Relaxed structures from a DFT study of As on C's site next to a vacancy of C in C (Fd-3m)

They can include metastable forms and reference structures, such as a clean host or a free molecule. Learned potentials proposed many of the starting structures, and made any amorphous part.

A periodic cell (AsC254, charge +1, net moment 2 μB), relaxed in DD-r2SCAN (17.3% exact exchange):
255
Lattice="-7.0916 7.0916 7.0916 7.0916 -7.0916 7.0916 7.0916 7.0916 -7.0916" pbc="T T T"
C 4.445 6.204 -4.446
C 6.206 7.975 -4.433
C 5.332 5.32 -3.559
C 10.634 3.548 -3.544
C 7.093 3.554 -3.54
C 6.207 2.66 -2.657
C 9.748 2.665 -2.651
C 4.457 4.427 -2.684
C 7.978 4.437 -2.655
C 2.703 6.206 -2.693
C 6.211 6.207 -2.662
C 4.442 7.984 -2.664
C 2.663 9.756 -2.658
C 7.089 1.775 -1.768
C 5.322 3.547 -1.777
C 8.862 3.549 -1.767
C 3.579 5.317 -1.817
C 7.093 5.321 -1.772
C 1.901 7.127 -1.808
C 5.326 7.096 -1.777
C 3.57 8.89 -1.778
C 1.773 10.638 -1.771
C 2.694 4.397 -1.015
C 2.657 0.885 -0.887
C 6.201 0.889 -0.884
C 11.508 2.645 -0.884
C 4.427 2.663 -0.896
C 7.975 2.66 -0.883
C 6.205 4.434 -0.887
C 9.748 4.433 -0.883
C 4.442 6.21 -0.891
C 2.703 8.013 -0.887
C 0.89 9.75 -0.881
As 1.33 5.761 -0.442
C 3.544 0.002 0.003
C 7.089 0.002 0.003
C 1.767 1.773 -0.004
C 5.312 1.778 0.002
C 8.86 1.772 0.003
C 12.395 1.758 -0.001
C 7.088 3.546 0.003
C 10.63 3.542 0.002
C 3.519 3.571 -0.018
C 5.317 5.323 -0.004
C 8.862 5.318 0.001
C 3.579 7.136 0.002
C 1.777 8.876 0.006
C 0 10.638 0.001
C -0.036 7.127 0.13
C 2.66 -0.884 0.889
C 6.204 -0.884 0.889
C 0.885 0.885 0.886
C 4.429 0.892 0.888
C 7.975 0.886 0.889
C 11.517 0.878 0.885
C 2.642 2.677 0.871
C 6.198 2.662 0.888
C 9.746 2.657 0.888
C 0.756 4.397 0.922
C 4.414 4.448 0.871
C 7.975 4.43 0.889
C -0.922 6.206 0.932
C 6.205 6.206 0.886
C 2.694 6.335 0.922
C 0.884 8.013 0.932
C 4.457 8.003 0.893
C -0.886 9.756 0.891
C 2.663 9.759 0.892
C 0.888 11.526 0.887
C 1.754 3.571 1.748
C 3.519 5.337 1.748
C 3.548 -1.771 1.776
C 7.092 -1.774 1.773
C 1.774 0.002 1.773
C 5.32 0.001 1.779
C 8.864 -0.002 1.773
C 12.415 -0.002 1.765
C -0.006 1.768 1.772
C 3.539 1.784 1.768
C 7.089 1.77 1.779
C 10.634 1.772 1.771
C 8.861 3.543 1.776
C 5.306 3.551 1.768
C -0.046 5.317 1.808
C 7.088 5.316 1.773
C 1.773 7.136 1.808
C 5.322 7.096 1.772
C -0.007 8.89 1.798
C 3.55 8.876 1.779
C 1.773 10.644 1.777
C 0.004 12.412 1.77
C 2.642 4.448 2.643
C 2.66 -2.655 2.662
C 0.889 -0.885 2.659
C 4.436 -0.885 2.665
C 7.982 -0.891 2.66
C 2.659 0.892 2.657
C 6.21 0.881 2.671
C 9.754 0.885 2.655
C 0.876 2.663 2.656
C 4.428 2.663 2.656
C 7.976 2.654 2.665
C 11.517 2.657 2.663
C -0.913 4.426 2.686
C 6.198 4.431 2.657
C 9.746 4.431 2.662
C -2.675 6.204 2.674
C 0.88 6.21 2.671
C 4.427 6.215 2.656
C 7.975 6.202 2.659
C -0.893 7.984 2.671
C 2.664 8.003 2.686
C 0.887 9.765 2.674
C -0.879 11.526 2.654
C 1.774 -1.77 3.548
C 8.869 -1.778 3.535
C 0.003 0.001 3.545
C 3.55 0.001 3.549
C 10.661 0.006 3.521
C -1.768 1.775 3.544
C 1.773 1.778 3.541
C 7.089 3.54 3.549
C 3.539 3.551 3.535
C 1.767 5.323 3.546
C 5.312 5.318 3.541
C 8.86 5.317 3.548
C 7.089 7.087 3.545
C 5.315 8.859 3.544
C 5.322 -1.783 3.551
C 7.107 -0.016 3.564
C 5.321 1.769 3.55
C 8.873 1.769 3.551
C -0.006 3.547 3.551
C -1.788 5.32 3.561
C -0.006 7.096 3.555
C 3.544 7.096 3.551
C -1.777 8.867 3.552
C 1.77 8.878 3.561
C 4.426 -2.664 4.434
C 7.976 -2.704 4.398
C 2.66 -0.884 4.433
C 0.887 0.889 4.43
C 4.442 0.881 4.438
C 6.21 2.648 4.438
C -0.886 2.66 4.436
C 2.659 2.662 4.427
C -2.666 4.434 4.441
C 0.885 4.434 4.434
C 4.429 4.431 4.427
C 7.975 4.43 4.433
C -0.891 6.207 4.439
C 2.657 6.206 4.434
C 6.201 6.203 4.43
C -2.662 7.975 4.435
C 0.884 7.982 4.439
C 4.43 7.976 4.436
C 6.229 -0.905 4.458
C 7.995 0.861 4.458
C 5.292 -3.571 5.314
C 8.865 -3.581 5.274
C 7.055 -1.903 5.284
C 3.544 -1.774 5.321
C 1.774 0.002 5.318
C 5.335 -0.016 5.335
C 0.003 1.775 5.318
C 3.55 1.77 5.318
C 7.107 1.756 5.335
C 1.774 3.546 5.317
C 5.32 3.54 5.318
C -1.768 3.554 5.321
C -3.551 5.32 5.324
C -0.001 5.321 5.322
C 3.544 5.316 5.317
C 7.089 5.316 5.318
C -1.776 7.093 5.323
C 1.769 7.091 5.322
C 5.316 7.087 5.318
C -3.548 8.86 5.315
C 3.537 8.859 5.321
C 7.972 -4.444 6.201
C 6.17 -2.704 6.204
C 0.887 -0.886 6.205
C 4.432 -0.891 6.211
C -0.881 0.89 6.204
C 2.66 0.886 6.204
C 6.23 0.861 6.224
C -2.647 2.674 6.207
C 0.889 2.66 6.204
C 4.436 2.654 6.205
C -4.434 4.434 6.208
C -0.884 4.437 6.207
C 2.66 4.43 6.203
C 6.204 4.43 6.204
C -2.662 6.207 6.209
C 0.884 6.206 6.207
C 4.43 6.202 6.204
C 7.976 6.204 6.205
C 2.653 7.974 6.207
C 6.2 7.971 6.204
C 7.046 -3.581 7.094
C 5.306 -1.778 7.097
C 0.001 -0.001 7.09
C 3.544 -0.002 7.093
C -1.759 1.787 7.091
C 1.774 1.772 7.089
C 5.322 1.769 7.102
C 0.004 3.549 7.091
C 3.548 3.543 7.09
C -3.543 3.552 7.094
C -5.319 5.32 7.093
C -1.773 5.322 7.094
C 1.773 5.318 7.091
C 5.319 5.317 7.089
C 3.541 7.087 7.091
C 7.091 7.089 7.09
C 6.179 -4.458 7.984
C 4.423 -2.664 7.984
C 2.656 -0.889 7.978
C 0.887 0.883 7.974
C 4.426 0.885 7.983
C -0.879 2.665 7.977
C 2.66 2.657 7.975
C -2.659 4.436 7.98
C 0.888 4.433 7.976
C 4.433 4.431 7.975
C 2.658 6.202 7.976
C 6.208 6.204 7.974
C 5.306 -3.552 8.871
C 3.538 -1.775 8.869
C 1.77 -0.005 8.861
C 5.292 0.006 8.89
C 0.001 1.767 8.857
C 3.542 1.772 8.863
C -1.773 3.548 8.862
C 1.773 3.542 8.858
C 5.319 3.548 8.863
C 3.548 5.317 8.858
C 2.656 0.878 9.746
C 0.887 2.645 9.737
C 4.434 2.657 9.746
C -0.886 4.428 9.747
C 2.663 4.427 9.743
C -0.885 0.884 9.75
C -2.658 2.665 9.754
C 3.543 -3.543 10.639
C 3.537 -0.002 10.644
C 1.77 1.758 10.624
C -0.007 3.521 10.612
C 3.55 3.54 10.627
C 2.653 -0.888 11.528
C 0.884 0.88 11.521
C -0.893 2.648 11.519
C 2.664 2.633 11.499
C 1.769 -0.002 12.411
C -0.006 1.764 12.406

A periodic cell (AsC254, net moment 1 μB), relaxed in DD-r2SCAN (17.3% exact exchange):
255
Lattice="-7.0916 7.0916 7.0916 7.0916 -7.0916 7.0916 7.0916 7.0916 -7.0916" pbc="T T T"
C 7.076 5.332 -5.317
C 6.197 4.435 -4.43
C 9.703 4.463 -4.424
C 7.963 6.219 -4.432
C 3.542 3.548 -3.543
C 7.082 3.55 -3.54
C 10.51 3.554 -3.519
C 5.314 5.321 -3.544
C 8.839 5.342 -3.543
C 3.543 7.092 -3.543
C 6.197 2.661 -2.654
C 4.428 4.436 -2.655
C 7.964 4.438 -2.652
C 2.657 6.208 -2.653
C 6.202 6.207 -2.661
C 4.432 7.98 -2.66
C 2.66 9.751 -2.66
C 9.698 2.668 -2.619
C 3.543 1.776 -1.773
C 7.073 1.773 -1.755
C 10.629 1.77 -1.761
C 5.313 3.548 -1.77
C 3.545 5.326 -1.766
C 7.085 5.321 -1.77
C 1.778 7.098 -1.761
C 5.323 7.093 -1.778
C 3.55 8.87 -1.772
C 8.835 3.548 -1.744
C 2.657 0.89 -0.887
C 6.194 0.889 -0.879
C 9.744 0.882 -0.877
C 13.295 0.882 -0.881
C 4.427 2.662 -0.884
C 7.96 2.66 -0.869
C 11.517 2.654 -0.886
C 2.657 4.44 -0.883
C 6.201 4.431 -0.883
C 9.744 4.431 -0.881
C 0.889 6.209 -0.882
C 4.438 6.214 -0.879
C 2.675 7.995 -0.868
C 0.889 9.759 -0.883
C -0.002 0.002 0.003
C 3.543 0.005 -0.003
C 7.088 0.001 0.004
C 10.634 -0.003 0.007
C 1.769 1.775 -0.002
C 5.311 1.774 0.006
C 8.858 1.771 0.008
C 12.408 1.773 0.002
C 3.543 3.55 0.002
C 7.083 3.543 0.01
C 10.635 3.544 0.001
C 1.779 5.333 0.008
C 5.322 5.316 0.002
C 0.011 7.098 0.006
C 3.568 7.124 0.028
C 1.796 8.885 0.025
C 2.62 9.881 0.848
C 2.655 -0.882 0.883
C 9.748 -0.888 0.891
C 13.288 -0.881 0.889
C 0.884 0.89 0.886
C 4.428 0.887 0.888
C 7.974 0.885 0.891
C 11.52 0.887 0.889
C 2.657 2.662 0.886
C 6.199 2.659 0.893
C 9.75 2.656 0.889
C 0.889 4.44 0.886
C 4.432 4.435 0.889
C 7.982 4.424 0.89
C -0.882 6.208 0.886
C 2.676 6.231 0.904
C 6.228 6.182 0.884
C 0.904 7.995 0.903
C 4.558 7.97 0.861
C -0.889 9.751 0.888
C 0.859 11.547 0.883
C 3.54 -1.77 1.769
C 10.634 -1.774 1.777
C 1.769 0.005 1.772
C 5.315 -0.002 1.773
C 8.86 -0.004 1.776
C 12.404 0.004 1.775
C -0.002 1.776 1.771
C 3.544 1.773 1.773
C 7.088 1.77 1.777
C 10.635 1.772 1.775
C -1.772 3.548 1.771
C 1.773 3.55 1.771
C 5.316 3.545 1.776
C 8.867 3.541 1.775
C 0.005 5.326 1.774
C 3.55 5.324 1.778
C 7.105 5.305 1.774
C -1.772 7.092 1.771
C 1.799 7.124 1.797
C 5.365 7.061 1.765
C -0.001 8.87 1.779
C -1.776 10.637 1.776
C 1.738 10.68 1.773
As 3.988 9.308 2.217
C 9.747 -2.66 2.662
C 4.426 -0.892 2.655
C 7.971 -0.893 2.66
C 11.519 -0.885 2.662
C -0.891 0.892 2.658
C 2.66 0.887 2.657
C 6.203 0.883 2.662
C 9.748 0.884 2.662
C -2.66 2.66 2.658
C 0.887 2.662 2.656
C 4.432 2.659 2.661
C 7.977 2.656 2.662
C -0.884 4.436 2.657
C 2.66 4.435 2.66
C 6.207 4.428 2.661
C 0.892 6.215 2.667
C 4.435 6.202 2.664
C 6.238 7.935 2.66
C -0.888 7.98 2.661
C -2.662 9.752 2.661
C 0.874 9.754 2.668
C 2.633 7.97 2.786
C 5.3 -1.799 3.529
C 8.857 -1.776 3.548
C -0.006 0.008 3.543
C 3.544 -0.002 3.544
C 7.087 -0.008 3.547
C -1.774 1.776 3.544
C 1.777 1.774 3.54
C 5.319 1.77 3.547
C 8.863 1.771 3.548
C -3.544 3.545 3.544
C 0.001 3.548 3.542
C 3.548 3.545 3.545
C 7.091 3.542 3.547
C -1.773 5.321 3.542
C 5.321 5.314 3.55
C -1.777 8.867 3.546
C 1.773 5.316 3.551
C -0.006 7.093 3.552
C 3.536 7.061 3.594
C 5.356 8.735 3.585
C 1.732 8.856 3.598
C 9.748 -4.43 4.433
C 4.407 -2.691 4.406
C 7.965 -2.666 4.427
C 2.654 -0.884 4.431
C 6.197 -0.901 4.426
C 0.893 0.889 4.423
C 4.433 0.883 4.432
C 7.979 0.884 4.438
C -0.883 2.661 4.425
C 2.664 2.659 4.428
C 6.206 2.657 4.435
C -2.658 4.435 4.426
C 0.888 4.431 4.429
C 4.433 4.428 4.436
C 7.978 4.43 4.43
C -0.89 6.207 4.43
C 6.209 6.195 4.438
C -2.662 7.983 4.429
C 2.656 6.182 4.457
C 4.432 7.935 4.467
C 0.857 7.976 4.461
C 5.301 -3.562 5.301
C 8.858 -3.544 5.317
C 3.537 -1.782 5.312
C 7.087 -1.777 5.315
C 1.775 0.001 5.317
C 5.318 -0.008 5.316
C 0.016 1.773 5.302
C 3.548 1.77 5.317
C 7.095 1.772 5.323
C -1.769 3.55 5.311
C 1.782 3.543 5.312
C 5.318 3.542 5.32
C 8.864 3.55 5.314
C -3.546 5.332 5.304
C 0.001 5.321 5.314
C 3.545 5.305 5.334
C 7.093 5.314 5.321
C -5.317 7.094 5.318
C -1.777 7.1 5.314
C 1.765 7.086 5.332
C 5.322 7.068 5.345
C 7.973 -4.431 6.201
C 6.198 -2.666 6.194
C 0.891 -0.889 6.203
C 4.431 -0.893 6.2
C -0.86 0.885 6.177
C 2.663 0.885 6.203
C 6.209 0.884 6.207
C -2.653 2.662 6.194
C 0.903 2.66 6.189
C 4.433 2.656 6.206
C -0.881 4.438 6.193
C 2.661 4.424 6.211
C 6.201 4.43 6.207
C -4.438 4.455 6.18
C -2.661 6.219 6.191
C 0.883 6.203 6.211
C 4.43 6.192 6.22
C 7.089 -3.544 7.087
C 1.774 -1.775 7.094
C 5.319 -1.776 7.086
C 0.012 -0.005 7.085
C 3.547 -0.004 7.088
C -1.722 1.764 7.052
C 1.779 1.771 7.087
C 5.32 1.771 7.092
C 0.027 3.548 7.064
C 3.546 3.541 7.096
C -3.548 3.589 7.058
C 7.085 3.55 7.093
C -5.325 5.328 7.087
C -1.771 5.342 7.067
C 1.774 5.317 7.095
C 5.315 5.313 7.1
C -0.848 2.668 7.927
C -2.652 4.463 7.931
C 6.204 -4.43 7.976
C 4.433 -2.66 7.976
C 2.662 -0.888 7.977
C 0.894 0.882 7.973
C 4.433 0.884 7.977
C 2.661 2.656 7.979
C 0.89 4.431 7.973
C 4.43 4.428 7.983
C -0.889 6.207 7.974
C -1.749 3.554 8.739
C 3.548 -1.774 8.863
C 1.779 -0.003 8.863
C 0.01 1.77 8.857
C 3.546 1.772 8.864
C 1.772 3.544 8.864
C -0.008 5.309 8.858
C 4.433 -0.885 9.748
C 2.661 0.887 9.749
C 0.885 2.654 9.746
C -0.915 4.4 9.728
C 2.663 -2.663 9.75
C 0.9 -0.9 9.75
C 1.78 -1.778 10.635
C 0.025 -0.023 10.642
C 3.546 0.004 10.633
C 1.773 1.773 10.636
C -0.02 3.529 10.621
C 2.661 -0.881 11.516
C 0.891 0.882 11.524
C -0.912 2.639 11.5
C -0.005 1.765 12.408
C 0.883 -0.882 13.295

A periodic cell (AsC254, charge -1), relaxed in DD-r2SCAN (17.3% exact exchange):
255
Lattice="-7.0916 7.0916 7.0916 7.0916 -7.0916 7.0916 7.0916 7.0916 -7.0916" pbc="T T T"
C 7.074 5.335 -5.319
C 6.198 4.436 -4.43
C 9.7 4.467 -4.421
C 7.084 3.55 -3.542
C 10.509 3.559 -3.532
C 5.314 5.32 -3.544
C 3.543 7.092 -3.542
C 6.198 2.661 -2.655
C 4.428 4.436 -2.655
C 7.965 4.438 -2.653
C 2.656 6.208 -2.652
C 6.201 6.207 -2.66
C 4.432 7.98 -2.658
C 2.66 9.752 -2.658
C 9.7 2.67 -2.624
C 3.542 1.777 -1.774
C 7.074 1.772 -1.756
C 10.631 1.768 -1.767
C 5.314 3.547 -1.771
C 3.545 5.325 -1.766
C 7.085 5.321 -1.771
C 1.779 7.099 -1.758
C 5.323 7.093 -1.776
C 3.55 8.87 -1.768
C 8.837 3.546 -1.746
C 2.657 0.89 -0.888
C 6.195 0.89 -0.88
C 9.746 0.883 -0.88
C 13.294 0.881 -0.882
C 4.427 2.662 -0.885
C 7.961 2.66 -0.87
C 11.517 2.654 -0.89
C 2.656 4.439 -0.883
C 6.201 4.431 -0.884
C 9.744 4.431 -0.882
C 0.889 6.209 -0.882
C 4.437 6.214 -0.877
C 2.676 7.996 -0.861
C 0.894 9.757 -0.877
C 3.543 0.006 -0.003
C 7.088 0.001 0.004
C 10.634 -0.004 0.007
C 1.768 1.776 -0.003
C 5.312 1.774 0.005
C 8.86 1.771 0.007
C 12.407 1.772 -0.001
C 3.543 3.549 0.001
C 7.084 3.543 0.01
C 10.636 3.544 -0.001
C 1.779 5.333 0.008
C 5.323 5.315 0.002
C 0.013 7.099 0.008
C 3.572 7.123 0.032
C 1.803 8.892 0.032
C 2.654 -0.88 0.883
C 6.202 -0.883 0.881
C 9.748 -0.888 0.891
C 13.286 -0.88 0.89
C 0.884 0.89 0.885
C 4.428 0.888 0.888
C 7.975 0.885 0.891
C 11.52 0.887 0.889
C 2.656 2.662 0.885
C 6.199 2.658 0.893
C 9.751 2.656 0.889
C 0.888 4.439 0.885
C 4.432 4.434 0.889
C 7.983 4.423 0.89
C -0.881 6.208 0.885
C 2.676 6.23 0.905
C 6.23 6.179 0.886
C 0.91 7.996 0.905
C 4.559 7.965 0.874
C -0.886 9.752 0.889
C 2.645 9.879 0.874
C 0.859 11.55 0.886
C 3.54 -1.767 1.769
C 10.634 -1.774 1.777
C 1.768 0.006 1.771
C 5.315 -0.001 1.773
C 8.86 -0.004 1.776
C 12.403 0.005 1.774
C -0.003 1.777 1.771
C 3.544 1.774 1.772
C 7.089 1.77 1.777
C 10.635 1.772 1.774
C 1.772 3.549 1.771
C 5.317 3.544 1.776
C 8.868 3.54 1.774
C 0.005 5.325 1.774
C 3.55 5.323 1.779
C 7.107 5.302 1.773
C -1.771 7.092 1.771
C 1.803 7.123 1.801
C 5.368 7.056 1.763
C 0.003 8.87 1.779
C -1.776 10.637 1.776
C 1.737 10.688 1.763
As 3.988 9.308 2.217
C 9.746 -2.66 2.662
C 0.869 -0.87 2.66
C 4.425 -0.891 2.654
C 7.971 -0.893 2.659
C 11.519 -0.885 2.662
C -0.892 0.892 2.659
C 2.659 0.888 2.657
C 6.203 0.883 2.662
C 9.748 0.885 2.662
C -2.66 2.66 2.659
C 0.887 2.662 2.656
C 4.432 2.658 2.661
C 7.978 2.656 2.662
C -0.884 4.436 2.657
C 2.66 4.434 2.66
C 6.208 4.426 2.662
C 0.894 6.214 2.666
C 4.436 6.199 2.665
C 6.239 7.928 2.67
C -0.886 7.98 2.66
C -2.661 9.752 2.661
C 0.879 9.756 2.665
C 2.645 7.965 2.787
C 10.634 -3.544 3.548
C 5.299 -1.798 3.528
C 8.856 -1.776 3.548
C 1.746 -1.747 3.547
C -0.008 0.009 3.543
C 3.544 -0.001 3.544
C 7.088 -0.007 3.548
C -1.775 1.776 3.545
C 1.776 1.774 3.54
C 5.319 1.77 3.548
C 8.864 1.771 3.55
C -3.544 3.545 3.545
C 0.001 3.547 3.542
C 3.548 3.544 3.545
C 7.092 3.542 3.548
C -1.773 5.32 3.542
C -1.776 8.868 3.545
C 1.773 5.315 3.552
C 5.321 5.313 3.55
C -0.005 7.093 3.552
C 3.534 7.056 3.596
C 5.331 8.737 3.56
C 1.737 8.854 3.596
C 9.746 -4.43 4.432
C 4.403 -2.691 4.402
C 7.962 -2.667 4.425
C 2.653 -0.883 4.431
C 6.196 -0.901 4.425
C 0.892 0.89 4.424
C 4.433 0.883 4.432
C 7.98 0.885 4.44
C -0.884 2.661 4.427
C 2.664 2.658 4.428
C 6.208 2.656 4.436
C -2.659 4.436 4.427
C 0.888 4.431 4.43
C 4.433 4.426 4.437
C 7.979 4.429 4.431
C -0.889 6.207 4.43
C 6.21 6.193 4.439
C -2.661 7.984 4.428
C 2.658 6.179 4.459
C 4.442 7.928 4.468
C 0.859 7.977 4.459
C 5.299 -3.564 5.294
C 8.856 -3.544 5.316
C 3.538 -1.782 5.311
C 7.086 -1.777 5.315
C 1.775 0.001 5.317
C 5.319 -0.007 5.316
C 0.015 1.772 5.303
C 3.548 1.77 5.318
C 7.097 1.773 5.325
C -1.77 3.55 5.313
C 1.781 3.543 5.313
C 5.319 3.542 5.321
C 8.865 3.551 5.315
C -3.547 5.335 5.303
C 0.001 5.321 5.314
C 3.544 5.302 5.335
C 7.092 5.314 5.321
C -1.777 7.101 5.313
C 1.766 7.085 5.331
C 5.318 7.066 5.345
C 7.971 -4.433 6.199
C 6.196 -2.667 6.191
C 0.89 -0.888 6.204
C 4.431 -0.893 6.199
C -0.862 0.886 6.18
C 2.662 0.885 6.204
C 6.211 0.885 6.208
C -2.656 2.664 6.2
C 0.902 2.66 6.189
C 4.434 2.656 6.207
C -0.881 4.438 6.193
C 2.661 4.423 6.212
C 6.203 4.429 6.208
C -4.434 4.458 6.18
C -2.66 6.222 6.189
C 0.883 6.203 6.211
C 4.432 6.189 6.222
C 7.088 -7.088 7.094
C 7.088 -3.544 7.085
C 1.775 -1.775 7.094
C 5.319 -1.776 7.085
C 0.011 -0.006 7.086
C 3.548 -0.004 7.089
C -1.724 1.762 7.057
C 1.778 1.771 7.088
C 5.321 1.771 7.093
C 0.025 3.546 7.066
C 3.546 3.54 7.097
C -3.557 3.596 7.057
C 7.087 3.551 7.094
C -5.326 5.331 7.086
C -1.773 5.345 7.066
C 1.773 5.316 7.095
C 5.314 5.312 7.101
C -0.852 2.67 7.928
C -2.65 4.467 7.928
C 6.203 -4.43 7.975
C 4.433 -2.66 7.975
C 2.662 -0.888 7.977
C 0.891 0.883 7.975
C 4.434 0.885 7.977
C 2.66 2.656 7.979
C 0.889 4.431 7.973
C 4.43 4.428 7.985
C -1.761 3.559 8.737
C 5.319 -3.544 8.862
C 3.548 -1.774 8.862
C 1.778 -0.004 8.863
C 0.005 1.768 8.86
C 3.546 1.772 8.864
C 1.771 3.544 8.864
C -0.01 5.31 8.859
C 4.434 -0.885 9.748
C 2.66 0.887 9.748
C 0.881 2.654 9.746
C -0.919 4.401 9.724
C 2.664 -2.664 9.751
C 0.902 -0.903 9.752
C 1.781 -1.779 10.635
C 0.025 -0.026 10.638
C 3.546 0.005 10.632
C 1.771 1.772 10.636
C -0.026 3.528 10.62
C 2.661 -0.88 11.515
C 0.889 0.881 11.523
C -0.919 2.632 11.493
C 1.773 0.003 12.408
C -0.01 1.767 12.402
C 0.883 -0.881 13.295
